Relaxed surfaces of SnBe9Te12Cu2 (P-42m)

Miller indices refer to the conventional cell with roughly a = 5.8 Å, c = 52.3 Å. A slab's termination, or an adsorbate's site, needn't be the most stable one. Unless it was free, the lattice is the bulk crystal's, which may come from another functional.

A (001) slab (27 Be, 6 Cu, 3 Sn and 36 Te atoms), relaxed in r2SCAN with the first 62 atoms held:
72
Lattice="5.7631 0 0 0 5.7631 0 0 0 66.5671" pbc="T T F"
Te 1.585 1.585 11.91
Te 4.178 4.178 11.91
Cu 2.882 0 13.417
Cu 0 2.882 13.417
Te 4.467 1.296 14.919
Te 1.296 4.467 14.919
Sn 2.882 2.882 16.48
Cu 0 0 16.656
Te 1.367 1.367 18.315
Te 4.396 4.396 18.315
Be 2.882 0 19.69
Be 0 2.882 19.69
Te 4.326 1.437 21.089
Te 1.437 4.326 21.089
Be 0 0 22.486
Be 2.882 2.882 22.482
Te 1.441 1.441 23.878
Te 4.322 4.322 23.878
Be 2.882 0 25.272
Be 0 2.882 25.272
Te 4.323 1.44 26.665
Te 1.44 4.323 26.665
Be 0 0 28.06
Be 2.882 2.882 28.059
Te 1.441 1.441 29.453
Te 4.322 4.322 29.453
Be 2.882 0 30.847
Be 0 2.882 30.847
Te 4.322 1.441 32.241
Te 1.441 4.322 32.241
Be 0 0 33.634
Be 2.882 2.882 33.634
Te 1.441 1.441 35.028
Te 4.322 4.322 35.028
Be 2.882 0 36.422
Be 0 2.882 36.422
Te 4.322 1.441 37.816
Te 1.441 4.322 37.816
Be 0 0 39.209
Be 2.882 2.882 39.21
Te 1.441 1.441 40.603
Te 4.322 4.322 40.603
Be 2.882 0 41.997
Be 0 2.882 41.997
Te 4.322 1.441 43.391
Te 1.441 4.322 43.391
Be 0 0 44.784
Be 2.882 2.882 44.785
Te 1.44 1.44 46.178
Te 4.323 4.323 46.178
Be 2.882 0 47.572
Be 0 2.882 47.572
Te 4.322 1.441 48.966
Te 1.441 4.322 48.966
Be 0 0 50.357
Be 2.882 2.882 50.362
Te 1.437 1.437 51.755
Te 4.326 4.326 51.755
Be 2.882 0 53.154
Be 0 2.882 53.154
Te 4.396 1.367 54.528
Te 1.367 4.396 54.528
Cu 0 2.882 8.346
Te 3.952 1.386 8.624
Te 1.811 4.377 8.624
Sn 0 0 10.254
Be 2.882 2.882 10.279
Cu 0 0 56.242
Sn 2.882 2.882 56.353
Te 1.103 1.562 57.949
Te 4.66 4.201 57.949
Cu 2.882 0 57.961

A (001) slab (27 Be, 6 Cu, 3 Sn and 36 Te atoms), relaxed in r2SCAN:
72
Lattice="5.7631 0 0 0 5.7631 0 0 0 66.5671" pbc="T T F"
Te 4.196 1.314 8.437
Be 0 2.882 8.387
Te 1.567 4.449 8.437
Be 0 0 9.906
Be 2.882 2.882 9.906
Te 1.437 1.445 11.321
Te 4.326 4.318 11.321
Be 2.882 0 12.711
Be 0 2.882 12.716
Te 4.321 1.44 14.107
Te 1.442 4.323 14.107
Be 0 0 15.501
Be 2.882 2.882 15.501
Te 1.44 1.441 16.895
Te 4.323 4.322 16.895
Be 2.882 0 18.288
Be 0 2.882 18.289
Te 4.322 1.441 19.682
Te 1.441 4.322 19.682
Be 0 0 21.074
Be 2.882 2.882 21.077
Te 1.437 1.437 22.471
Te 4.326 4.326 22.471
Be 2.882 0 23.87
Be 0 2.882 23.87
Te 4.397 1.366 25.244
Te 1.366 4.397 25.244
Cu 0 0 26.904
Sn 2.882 2.882 27.08
Te 1.294 1.294 28.644
Te 4.469 4.469 28.644
Cu 2.882 0 30.145
Cu 0 2.882 30.145
Te 4.177 1.586 31.652
Te 1.586 4.177 31.652
Sn 0 0 33.284
Be 2.882 2.882 33.284
Te 1.586 1.586 34.915
Te 4.177 4.177 34.915
Cu 2.882 0 36.422
Cu 0 2.882 36.422
Te 4.469 1.294 37.923
Te 1.294 4.469 37.923
Sn 2.882 2.882 39.487
Cu 0 0 39.663
Te 1.366 1.366 41.323
Te 4.397 4.397 41.323
Be 2.882 0 42.697
Be 0 2.882 42.697
Te 4.326 1.437 44.096
Te 1.437 4.326 44.096
Be 0 0 45.493
Be 2.882 2.882 45.49
Te 1.441 1.441 46.885
Te 4.322 4.322 46.885
Be 2.882 0 48.278
Be 0 2.882 48.279
Te 4.322 1.44 49.673
Te 1.441 4.323 49.673
Be 0 0 51.067
Be 2.882 2.882 51.066
Te 1.44 1.442 52.46
Te 4.323 4.321 52.46
Be 2.882 0 53.851
Be 0 2.882 53.857
Te 4.318 1.437 55.246
Te 1.445 4.326 55.246
Be 0 0 56.661
Be 2.882 2.882 56.661
Te 1.314 1.567 58.131
Te 4.449 4.196 58.131
Be 2.882 0 58.18

A (001) slab (27 Be, 6 Cu, 3 Sn and 36 Te atoms), relaxed in r2SCAN with the first 62 atoms held:
72
Lattice="5.7631 0 0 0 5.7631 0 0 0 66.3912" pbc="T T F"
Te 4.178 1.585 11.71
Te 1.585 4.178 11.71
Sn 0 0 13.342
Be 2.882 2.882 13.342
Te 1.585 1.585 14.973
Te 4.178 4.178 14.973
Cu 2.882 0 16.48
Cu 0 2.882 16.48
Te 4.467 1.296 17.982
Te 1.296 4.467 17.982
Sn 2.882 2.882 19.543
Cu 0 0 19.719
Te 1.367 1.367 21.379
Te 4.396 4.396 21.379
Be 2.882 0 22.753
Be 0 2.882 22.753
Te 4.326 1.437 24.153
Te 1.437 4.326 24.153
Be 0 0 25.55
Be 2.882 2.882 25.546
Te 1.441 1.441 26.941
Te 4.322 4.322 26.941
Be 2.882 0 28.335
Be 0 2.882 28.335
Te 4.323 1.44 29.729
Te 1.44 4.323 29.729
Be 0 0 31.123
Be 2.882 2.882 31.122
Te 1.441 1.441 32.516
Te 4.322 4.322 32.516
Be 2.882 0 33.91
Be 0 2.882 33.91
Te 4.322 1.441 35.304
Te 1.441 4.322 35.304
Be 0 0 36.698
Be 2.882 2.882 36.698
Te 1.441 1.441 38.091
Te 4.322 4.322 38.091
Be 2.882 0 39.485
Be 0 2.882 39.485
Te 4.322 1.441 40.879
Te 1.441 4.322 40.879
Be 0 0 42.273
Be 2.882 2.882 42.273
Te 1.441 1.441 43.667
Te 4.322 4.322 43.667
Be 2.882 0 45.06
Be 0 2.882 45.06
Te 4.322 1.441 46.454
Te 1.441 4.322 46.454
Be 0 0 47.848
Be 2.882 2.882 47.848
Te 1.44 1.44 49.242
Te 4.323 4.323 49.242
Be 2.882 0 50.635
Be 0 2.882 50.635
Te 4.322 1.441 52.029
Te 1.441 4.322 52.029
Be 0 0 53.421
Be 2.882 2.882 53.425
Te 1.437 1.437 54.818
Te 4.326 4.326 54.818
Sn 2.882 2.882 6.924
Te 1.327 1.327 8.666
Te 4.436 4.436 8.666
Cu 2.882 0 10.181
Cu 0 2.882 10.181
Be 2.882 0 56.245
Be 0 2.882 56.245
Te 4.174 1.589 57.625
Te 1.589 4.174 57.625
Cu 0 0 58.521

A (103) slab (54 Be, 12 Cu, 6 Sn and 72 Te atoms), relaxed in r2SCAN with the first 52 atoms held:
144
Lattice="5.7631 0 0 0 55.0714 0 0 0 24.7367" pbc="T T F"
Be 2.882 3.508 10.321
Te 4.322 7.937 10.267
Te 1.437 37.119 10.809
Cu 0 41.779 10.836
Te 1.585 46.783 10.821
Te 1.441 28.272 10.922
Be 0 32.694 10.867
Te 1.441 19.428 11.033
Be 0 23.85 10.978
Te 1.44 10.583 11.144
Be 0 15.005 11.088
Cu 0 51.719 11.088
Te 1.367 1.774 11.187
Be 0 6.163 11.199
Te 4.396 39.774 11.613
Be 2.882 35.343 11.743
Te 4.323 30.919 11.798
Te 4.178 49.881 11.846
Te 4.322 22.074 11.908
Be 2.882 26.497 11.853
Cu 2.882 44.855 11.853
Te 4.322 13.23 12.018
Be 2.882 17.652 11.963
Sn 2.882 54.627 12.049
Te 4.326 4.385 12.125
Be 2.882 8.808 12.074
Be 0 37.994 12.619
Te 1.296 43.022 12.612
Be 0 29.143 12.728
Te 1.441 33.566 12.672
Be 0 20.299 12.838
Te 1.441 24.721 12.783
Sn 0 47.834 12.838
Be 0 11.454 12.949
Te 1.441 15.876 12.894
Te 1.441 7.032 13.005
Be 0 2.603 13.057
Te 1.296 52.647 13.065
Be 2.882 31.79 13.603
Te 4.326 36.212 13.552
Sn 2.882 41.042 13.627
Be 2.882 22.945 13.713
Te 4.322 27.367 13.658
Be 2.882 14.101 13.824
Te 4.322 18.523 13.769
Te 4.178 45.788 13.831
Cu 2.882 50.814 13.824
Be 2.882 5.255 13.934
Te 4.323 9.679 13.879
Te 4.396 0.823 14.064
Be 0 34.434 14.477
Te 1.367 38.823 14.489
Te 1.305 35.349 7.068
Te 1.278 26.469 7.175
Te 1.279 17.624 7.285
Te 1.284 8.757 7.408
Te 0.442 44.416 7.442
Sn 2.928 43.005 7.459
Te 0.942 54.257 7.672
Sn 4.664 50.765 7.788
Te 4.217 37.944 7.984
Te 4.152 29.022 8.057
Te 4.005 47.953 8.088
Te 3.845 2.559 8.24
Te 4.152 20.176 8.165
Be 5.759 30.534 8.238
Te 4.153 11.326 8.273
Be 0.042 39.477 8.312
Be 5.759 21.687 8.352
Be 2.515 34.038 8.441
Be 5.756 12.841 8.464
Be 2.512 25.182 8.553
Cu 2.75 52.685 8.598
Be 2.511 16.335 8.663
Be 2.495 7.43 8.768
Be 0.035 3.435 8.886
Be 0.068 36.226 8.891
Be 0.064 27.365 9.002
Be 0.065 18.519 9.112
Te 1.663 40.827 9.105
Cu 5.556 46.199 9.113
Cu 5.731 1.093 9.164
Be 0.059 9.66 9.221
Te 1.593 31.845 9.151
Te 1.594 22.995 9.269
Te 1.464 50.63 9.286
Te 1.594 14.148 9.378
Te 1.426 5.235 9.45
Te 4.727 53.726 9.773
Te 4.34 34.49 9.939
Be 2.933 38.827 9.881
Te 4.402 43.834 9.869
Be 2.975 29.942 10.02
Be 2.832 48.731 10.015
Be 2.979 21.093 10.131
Te 4.338 25.639 10.052
Be 2.98 12.245 10.24
Te 4.338 16.794 10.162
Te 1.448 30 14.53
Te 1.459 21.156 14.638
Be 0.095 25.698 14.558
Te 1.459 12.312 14.75
Be 0.097 16.856 14.67
Cu 0.115 44.098 14.737
Be 0.103 8.015 14.778
Te 1.494 3.434 14.858
Te 1.698 48.831 14.891
Cu 0.161 53.898 15.031
Te 4.477 23.798 15.422
Te 4.408 32.609 15.36
Te 4.477 14.955 15.533
Be 2.942 37.108 15.491
Cu 2.243 43.33 15.524
Te 4.481 6.108 15.639
Be 2.942 28.266 15.579
Be 2.949 19.428 15.689
Te 4.423 42.077 15.718
Be 2.922 46.812 15.723
Te 4.526 51.711 15.688
Be 2.952 10.584 15.799
Be 2.965 1.656 15.962
Be 5.393 30.423 16.046
Cu 5.228 39.582 15.97
Be 5.397 21.609 16.138
Be 5.398 12.766 16.25
Be 2.833 33.989 16.24
Cu 5.352 49.378 16.192
Be 5.431 3.94 16.324
Be 2.878 25.102 16.34
Te 1.19 35.465 16.387
Be 2.877 16.259 16.45
Te 1.27 26.612 16.524
Be 2.883 7.413 16.563
Te 1.273 17.774 16.635
Te 1.277 8.926 16.747
Te 1.212 45.358 16.751
Sn 1.865 52.359 16.765
Te 1.398 0.039 16.933
Te 4.154 29.143 17.419
Te 4.036 37.969 17.357
Te 4.665 47.317 17.357
Te 4.159 20.329 17.517
Te 4.163 11.483 17.628
Te 4.295 2.574 17.709

A (103) slab (54 Be, 12 Cu, 6 Sn and 72 Te atoms), relaxed in r2SCAN with the first 52 atoms held:
144
Lattice="5.7631 0 0 0 55.0714 0 0 0 24.7367" pbc="T T F"
Be 2.882 3.508 10.321
Te 4.322 7.937 10.267
Te 1.437 37.119 10.809
Cu 0 41.779 10.836
Te 1.585 46.783 10.821
Te 1.441 28.272 10.922
Be 0 32.694 10.867
Te 1.441 19.428 11.033
Be 0 23.85 10.978
Te 1.44 10.583 11.144
Be 0 15.005 11.088
Cu 0 51.719 11.088
Te 1.367 1.774 11.187
Be 0 6.163 11.199
Te 4.396 39.774 11.613
Be 2.882 35.343 11.743
Te 4.323 30.919 11.798
Te 4.178 49.881 11.846
Te 4.322 22.074 11.908
Be 2.882 26.497 11.853
Cu 2.882 44.855 11.853
Te 4.322 13.23 12.018
Be 2.882 17.652 11.963
Sn 2.882 54.627 12.049
Te 4.326 4.385 12.125
Be 2.882 8.808 12.074
Be 0 37.994 12.619
Te 1.296 43.022 12.612
Be 0 29.143 12.728
Te 1.441 33.566 12.672
Be 0 20.299 12.838
Te 1.441 24.721 12.783
Sn 0 47.834 12.838
Be 0 11.454 12.949
Te 1.441 15.876 12.894
Te 1.441 7.032 13.005
Be 0 2.603 13.057
Te 1.296 52.647 13.065
Be 2.882 31.79 13.603
Te 4.326 36.212 13.552
Sn 2.882 41.042 13.627
Be 2.882 22.945 13.713
Te 4.322 27.367 13.658
Be 2.882 14.101 13.824
Te 4.322 18.523 13.769
Te 4.178 45.788 13.831
Cu 2.882 50.814 13.824
Be 2.882 5.255 13.934
Te 4.323 9.679 13.879
Te 4.396 0.823 14.064
Be 0 34.434 14.477
Te 1.367 38.823 14.489
Te 1.305 35.351 7.071
Te 1.278 26.469 7.176
Te 1.279 17.623 7.286
Te 1.285 8.759 7.409
Te 0.518 44.434 7.388
Sn 2.988 43.018 7.455
Te 0.967 54.263 7.676
Sn 4.689 50.745 7.791
Te 4.223 37.952 7.991
Te 4.153 29.023 8.058
Te 4.038 47.94 8.109
Te 3.847 2.561 8.239
Te 4.152 20.176 8.166
Be 5.759 30.536 8.239
Te 4.153 11.326 8.274
Be 0.048 39.488 8.316
Be 5.759 21.688 8.351
Be 2.516 34.041 8.442
Be 5.756 12.841 8.463
Be 2.512 25.182 8.553
Cu 2.764 52.688 8.618
Be 2.511 16.334 8.663
Be 2.494 7.427 8.769
Be 0.037 3.445 8.868
Be 0.065 36.231 8.891
Be 0.064 27.366 9.002
Be 0.065 18.519 9.112
Te 1.671 40.839 9.099
Cu 5.564 46.133 9.115
Cu 5.742 1.101 9.157
Be 0.058 9.66 9.222
Te 1.593 31.846 9.151
Te 1.594 22.995 9.268
Te 1.481 50.624 9.287
Te 1.593 14.148 9.378
Te 1.428 5.237 9.451
Te 4.743 53.737 9.778
Te 4.341 34.49 9.94
Be 2.925 38.837 9.879
Te 4.4 43.85 9.895
Be 2.974 29.943 10.019
Be 2.844 48.726 10.02
Be 2.979 21.093 10.131
Te 4.338 25.639 10.053
Be 2.98 12.245 10.24
Te 4.338 16.794 10.162
Te 1.448 30 14.53
Te 1.459 21.156 14.638
Be 0.095 25.698 14.558
Be 0.097 16.856 14.67
Cu 0.125 44.102 14.732
Be 0.104 8.015 14.778
Te 1.46 12.312 14.75
Te 1.495 3.434 14.859
Te 1.692 48.835 14.893
Cu 0.158 53.886 15.04
Te 4.477 23.797 15.422
Te 4.409 32.608 15.361
Te 4.477 14.955 15.533
Be 2.939 37.108 15.483
Cu 2.234 43.316 15.55
Te 4.481 6.108 15.639
Be 2.942 28.266 15.579
Be 2.949 19.428 15.689
Te 4.426 42.079 15.715
Be 2.922 46.815 15.722
Te 4.5 51.716 15.692
Be 2.952 10.584 15.799
Be 2.966 1.652 15.954
Be 5.393 30.422 16.046
Cu 5.223 39.59 15.973
Be 5.398 21.609 16.138
Be 5.399 12.767 16.25
Be 2.831 33.984 16.241
Cu 5.342 49.384 16.195
Be 5.433 3.94 16.322
Be 2.878 25.101 16.34
Te 1.19 35.463 16.386
Be 2.877 16.258 16.45
Te 1.27 26.611 16.523
Be 2.883 7.412 16.562
Te 1.273 17.773 16.635
Te 1.278 8.926 16.747
Te 1.209 45.362 16.753
Sn 1.847 52.349 16.805
Te 1.404 0.036 16.93
Te 4.154 29.142 17.419
Te 4.048 37.957 17.351
Te 4.666 47.317 17.359
Te 4.16 20.329 17.517
Te 4.164 11.483 17.628
Te 4.293 2.575 17.706

A (102) slab (54 Be, 12 Cu, 6 Sn and 72 Te atoms), relaxed in r2SCAN with the first 54 atoms held:
144
Lattice="5.7631 0 0 0 53.5425 0 0 0 25.4416" pbc="T T F"
Te 1.441 10.489 10.687
Be 2.882 17.605 10.78
Te 4.178 51.755 10.783
Te 1.441 24.721 10.873
Be 2.882 31.837 10.966
Te 1.437 38.954 11.056
Be 0 6.089 11.192
Te 4.323 13.212 11.286
Cu 2.882 46.756 11.304
Be 0 20.327 11.38
Te 4.322 27.443 11.473
Be 0 34.558 11.566
Te 4.396 41.678 11.584
Te 1.296 1.089 11.714
Be 2.882 8.816 11.793
Te 1.441 15.934 11.887
Be 2.882 23.049 11.98
Sn 0 49.821 11.98
Te 1.441 30.165 12.073
Be 2.882 37.282 12.167
Te 1.296 45.01 12.246
Te 4.396 4.421 12.376
Be 0 11.54 12.394
Te 4.322 18.656 12.487
Be 0 25.772 12.58
Te 4.323 32.887 12.674
Cu 2.882 52.885 12.656
Be 0 40.009 12.768
Te 1.437 7.145 12.904
Be 2.882 14.262 12.994
Te 1.441 21.378 13.087
Be 2.882 28.494 13.18
Te 4.178 47.886 13.177
Te 1.441 35.61 13.273
Cu 0 2.506 13.353
Te 4.322 9.869 13.5
Sn 2.882 43.144 13.459
Be 0 16.985 13.594
Te 4.322 24.1 13.687
Be 0 31.216 13.78
Te 4.326 38.332 13.877
Te 1.585 51.073 13.879
Be 2.882 5.469 14.006
Te 1.44 12.591 14.101
Cu 0 46.136 14.118
Te 4.467 0.531 14.244
Be 2.882 19.707 14.194
Te 1.441 26.823 14.287
Be 2.882 33.938 14.38
Te 1.367 41.025 14.543
Be 0 8.2 14.608
Te 4.322 15.313 14.701
Be 0 22.429 14.794
Be 2.882 49.2 14.794
Te 1.952 8.878 7.311
Te 4.781 50.008 7.402
Te 1.95 23.045 7.539
Te 1.374 36.851 7.586
Te 4.043 10.83 7.814
Te 1.134 51.895 7.914
Te 4.021 25.018 7.999
Be 2.086 15.847 8.179
Te 4.283 1.544 8.346
Te 4.376 39.673 8.265
Cu 5.68 3.497 8.388
Te 1.301 13.626 8.414
Be 0.674 17.354 8.423
Be 2.061 30.068 8.4
Te 1.291 27.843 8.598
Te 1.827 42.461 8.642
Be 2.649 7.149 8.732
Be 0.661 31.596 8.675
Sn 1.812 45.556 8.772
Cu 5.412 48.017 8.768
Be 0.041 9.52 8.959
Be 2.641 21.314 8.993
Be 2.96 50.605 8.981
Te 4.28 16.504 9.088
Be 2.48 35.567 9.095
Be 5.558 41.487 9.051
Be 0.037 23.732 9.155
Te 1.397 5.18 9.327
Te 4.261 30.724 9.276
Be 0.06 37.903 9.257
Te 4.583 45.725 9.528
Be 2.847 12.163 9.584
Te 1.457 19.341 9.659
Cu 0.088 53.414 9.739
Be 2.844 26.387 9.766
Te 1.451 33.519 9.914
Be 2.893 40.575 9.934
Te 1.762 48.676 10.033
Te 4.445 7.775 10.106
Be 0.014 14.804 10.132
Te 4.451 22.006 10.314
Be 0.007 29.038 10.308
Sn 2.985 2.889 10.407
Cu 0.154 43.487 10.398
Te 4.338 36.26 10.487
Te 4.317 29.525 14.818
Be 0.135 36.783 14.937
Te 1.478 3.738 15.053
Be 2.894 10.999 15.258
Te 1.568 18.028 15.261
Be 2.89 25.228 15.438
Te 4.587 44.283 15.357
Te 1.578 32.259 15.486
Be 2.974 39.58 15.643
Te 4.363 6.483 15.661
Cu 0.12 52.313 15.701
Be 5.724 13.645 15.808
Te 4.336 20.695 15.917
Te 1.623 47.254 15.888
Be 5.718 27.868 15.969
Te 4.478 34.915 16.067
Te 1.398 9.297 16.291
Sn 3.039 1.689 16.372
Be 5.449 4.463 16.45
Be 2.915 16.303 16.417
Cu 0.067 42.285 16.373
Te 4.24 50.363 16.439
Te 1.393 23.532 16.488
Be 5.521 18.723 16.58
Be 2.932 30.474 16.587
Cu 2.493 44.907 16.64
Be 5.517 32.838 16.839
Be 2.812 36.301 16.768
Te 1.299 37.918 16.798
Be 3.553 8.426 16.919
Te 4.188 12.167 16.976
Be 4.963 9.941 17.185
Be 3.551 22.684 17.151
Te 4.172 26.414 17.153
Cu 2.157 51.472 17.172
Be 4.963 24.192 17.394
Te 3.932 40.909 17.439
Te 1.133 15.019 17.575
Te 1.168 0.106 17.694
Te 1.178 29.166 17.723
Sn 0.815 49.289 17.781
Te 4.828 16.99 18.033
Te 1.924 42.889 18.02
Te 4.45 3.242 18.153
Te 4.789 31.134 18.243

A (100) slab (54 Be, 12 Cu, 6 Sn and 72 Te atoms), relaxed in r2SCAN with the first 54 atoms held:
144
Lattice="5.7631 0 0 0 52.2871 0 0 0 25.8062" pbc="T T F"
Te 4.467 4.64 11.317
Te 1.296 47.647 11.317
Te 1.367 8.037 11.388
Te 4.396 44.25 11.388
Te 4.326 10.811 11.459
Te 1.441 13.6 11.463
Te 4.323 16.387 11.462
Te 1.441 19.175 11.462
Te 4.322 21.962 11.462
Te 1.441 24.75 11.462
Te 4.322 27.537 11.462
Te 1.441 30.325 11.462
Te 4.322 33.112 11.462
Te 1.44 35.9 11.462
Te 4.322 38.688 11.463
Te 1.437 41.476 11.459
Te 1.585 1.632 11.607
Te 4.178 50.656 11.607
Be 2.882 0 12.903
Cu 0 3.138 12.903
Sn 2.882 6.202 12.903
Be 0 9.411 12.903
Be 2.882 12.204 12.903
Be 0 14.993 12.903
Be 2.882 17.781 12.903
Be 0 20.568 12.903
Be 2.882 23.356 12.903
Be 0 26.144 12.903
Be 2.882 28.931 12.903
Be 0 31.719 12.903
Be 2.882 34.507 12.903
Be 0 37.294 12.903
Be 2.882 40.083 12.903
Be 0 42.876 12.903
Sn 2.882 46.085 12.903
Cu 0 49.149 12.903
Te 4.178 1.632 14.2
Te 1.585 50.656 14.2
Te 1.437 10.811 14.348
Te 4.322 13.6 14.343
Te 1.44 16.387 14.344
Te 4.322 19.175 14.344
Te 1.441 21.962 14.344
Te 4.322 24.75 14.344
Te 1.441 27.537 14.344
Te 4.322 30.325 14.344
Te 1.441 33.112 14.344
Te 4.323 35.9 14.344
Te 1.441 38.688 14.343
Te 4.326 41.476 14.348
Te 4.396 8.037 14.418
Te 1.367 44.25 14.418
Te 1.296 4.64 14.489
Te 4.467 47.647 14.489
Sn 4.351 4.214 7.598
Be 0.737 30.939 7.787
Be 2.209 29.445 7.871
Te 4.132 1.348 8.23
Te 1.083 49.785 8.242
Be 3.024 34.562 8.291
Te 3.929 7.812 8.378
Be 2.837 23.24 8.446
Te 1.323 4.78 8.506
Te 4.429 24.805 8.539
Te 4.515 36.169 8.526
Te 0.954 43.835 8.467
Te 4.791 47.893 8.48
Te 1.41 10.752 8.603
Te 4.779 14.038 8.569
Te 1.178 16.116 8.611
Te 4.038 18.863 8.602
Te 1.228 21.714 8.558
Te 1.407 27.395 8.573
Te 4.338 30.316 8.594
Te 1.66 38.986 8.584
Te 4.574 41.803 8.617
Te 1.327 33.127 8.652
Be 0.094 8.884 8.831
Cu 0.466 2.482 9.222
Cu 2.931 3.083 9.86
Cu 5.637 6.581 9.881
Be 2.749 42.879 9.95
Cu 0.06 45.857 9.872
Cu 2.975 49.048 9.913
Sn 0.168 52.008 9.879
Be 2.913 9.419 9.986
Be 0.017 12.285 9.995
Be 2.926 15.014 9.985
Be 5.687 17.786 9.981
Be 2.904 20.464 9.974
Be 0.01 23.322 10.014
Be 2.922 26.131 10.003
Be 0.054 28.833 10.002
Be 2.8 37.439 9.992
Be 0.051 40.092 9.989
Be 2.921 31.709 10.078
Be 5.656 34.634 10.084
Be 5.635 12.066 15.716
Be 2.885 14.979 15.717
Be 5.756 17.795 15.715
Be 3.008 20.705 15.706
Be 5.732 40.097 15.749
Be 2.931 42.855 15.736
Be 2.797 9.191 15.813
Be 0.082 23.454 15.773
Be 2.942 26.159 15.807
Be 5.666 29.054 15.838
Be 2.873 31.726 15.793
Be 0.021 34.458 15.793
Be 2.846 37.195 15.803
Cu 2.828 49.085 15.807
Sn 0.083 0.114 15.862
Cu 3.056 3.45 15.89
Cu 5.738 6.368 15.887
Cu 0.025 45.884 15.93
Be 0.217 26.582 16.585
Te 1.32 13.554 17.163
Te 4.34 16.363 17.243
Te 1.614 19.148 17.162
Te 1.034 30.748 17.249
Te 4.69 32.726 17.231
Te 4.354 38.663 17.228
Te 1.37 41.601 17.156
Te 4.11 44.373 17.222
Te 1.875 7.44 17.262
Te 4.518 10.497 17.282
Te 4.192 22.181 17.301
Te 1.481 24.806 17.268
Te 4.152 27.74 17.284
Te 1.589 35.666 17.253
Te 1.461 47.504 17.346
Te 3.902 5.4 17.38
Te 1.446 2.065 17.546
Be 3.041 12.124 17.462
Be 5.662 20.557 17.494
Te 4.016 50.745 17.498
Be 0.799 37.787 17.71
Be 2.177 39.437 17.784
Be 2.806 0.331 17.869
Be 0.503 43.761 17.897
Be 0.695 15.665 18.184
Be 2.221 17.048 18.187
Cu 5.615 49.06 18.198
Sn 2.11 45.3 19.116

A (100) slab (54 Be, 12 Cu, 6 Sn and 72 Te atoms), relaxed in r2SCAN with the first 54 atoms held:
144
Lattice="5.7631 0 0 0 52.2871 0 0 0 25.8062" pbc="T T F"
Te 4.467 4.64 11.317
Te 1.296 47.647 11.317
Te 1.367 8.037 11.388
Te 4.396 44.25 11.388
Te 4.326 10.811 11.459
Te 1.441 13.6 11.463
Te 4.323 16.387 11.462
Te 1.441 19.175 11.462
Te 4.322 21.962 11.462
Te 1.441 24.75 11.462
Te 4.322 27.537 11.462
Te 1.441 30.325 11.462
Te 4.322 33.112 11.462
Te 1.44 35.9 11.462
Te 4.322 38.688 11.463
Te 1.437 41.476 11.459
Te 1.585 1.632 11.607
Te 4.178 50.656 11.607
Be 2.882 0 12.903
Cu 0 3.138 12.903
Sn 2.882 6.202 12.903
Be 0 9.411 12.903
Be 2.882 12.204 12.903
Be 0 14.993 12.903
Be 2.882 17.781 12.903
Be 0 20.568 12.903
Be 2.882 23.356 12.903
Be 0 26.144 12.903
Be 2.882 28.931 12.903
Be 0 31.719 12.903
Be 2.882 34.507 12.903
Be 0 37.294 12.903
Be 2.882 40.083 12.903
Be 0 42.876 12.903
Sn 2.882 46.085 12.903
Cu 0 49.149 12.903
Te 4.178 1.632 14.2
Te 1.585 50.656 14.2
Te 1.437 10.811 14.348
Te 4.322 13.6 14.343
Te 1.44 16.387 14.344
Te 4.322 19.175 14.344
Te 1.441 21.962 14.344
Te 4.322 24.75 14.344
Te 1.441 27.537 14.344
Te 4.322 30.325 14.344
Te 1.441 33.112 14.344
Te 4.323 35.9 14.344
Te 1.441 38.688 14.343
Te 4.326 41.476 14.348
Te 4.396 8.037 14.418
Te 1.367 44.25 14.418
Te 1.296 4.64 14.489
Te 4.467 47.647 14.489
Sn 4.347 4.192 7.586
Be 0.736 30.934 7.775
Be 2.213 29.446 7.862
Te 4.123 1.339 8.237
Te 1.082 49.758 8.229
Be 3.021 34.56 8.293
Te 3.926 7.81 8.381
Be 2.835 23.244 8.445
Te 1.316 4.775 8.509
Te 4.429 24.806 8.539
Te 4.515 36.166 8.526
Te 0.963 43.834 8.471
Te 4.783 47.877 8.48
Te 1.407 10.749 8.602
Te 4.777 14.033 8.571
Te 1.164 16.101 8.61
Te 4.049 18.874 8.605
Te 1.228 21.715 8.559
Te 1.408 27.398 8.572
Te 4.339 30.315 8.597
Te 1.652 38.975 8.589
Te 4.588 41.81 8.62
Te 1.328 33.121 8.652
Be 0.094 8.875 8.834
Cu 0.447 2.486 9.235
Cu 2.928 3.083 9.86
Cu 5.636 6.582 9.885
Cu 0.055 45.856 9.87
Cu 2.973 49.045 9.912
Sn 0.181 51.995 9.871
Be 2.913 9.418 9.984
Be 0.02 12.279 9.998
Be 2.921 15.013 9.988
Be 5.689 17.786 9.982
Be 2.905 20.469 9.977
Be 0.01 23.323 10.014
Be 2.922 26.133 10.003
Be 0.055 28.833 10.004
Be 2.802 37.431 9.995
Be 0.05 40.091 9.992
Be 2.757 42.878 9.955
Be 2.922 31.709 10.078
Be 5.659 34.631 10.084
Be 5.636 12.067 15.716
Be 2.885 14.979 15.717
Be 5.755 17.795 15.715
Be 3.007 20.704 15.706
Be 5.729 40.094 15.746
Be 2.921 42.842 15.736
Be 2.799 9.193 15.812
Be 0.081 23.454 15.773
Be 2.943 26.162 15.807
Be 5.669 29.059 15.839
Be 2.876 31.729 15.793
Be 0.025 34.465 15.795
Be 2.847 37.195 15.799
Cu 2.832 49.09 15.805
Sn 0.082 0.115 15.871
Cu 3.053 3.442 15.886
Cu 5.737 6.367 15.886
Cu 0.029 45.88 15.944
Be 0.215 26.582 16.58
Te 1.321 13.555 17.163
Te 4.34 16.363 17.243
Te 1.613 19.147 17.161
Te 1.035 30.752 17.249
Te 4.692 32.73 17.231
Te 4.345 38.665 17.203
Te 1.376 41.579 17.161
Te 4.099 44.367 17.213
Te 1.875 7.442 17.259
Te 4.519 10.498 17.282
Te 4.191 22.182 17.3
Te 1.481 24.807 17.266
Te 4.153 27.739 17.285
Te 1.575 35.692 17.252
Te 1.457 47.514 17.348
Te 3.898 5.401 17.371
Be 3.04 12.123 17.464
Be 5.663 20.56 17.497
Te 4.003 50.747 17.509
Te 1.448 2.071 17.562
Be 0.775 37.804 17.798
Be 2.807 0.339 17.889
Be 2.184 39.411 17.872
Be 0.49 43.73 17.87
Be 0.695 15.666 18.185
Be 2.222 17.049 18.187
Cu 5.606 49.064 18.205
Sn 2.082 45.286 19.088
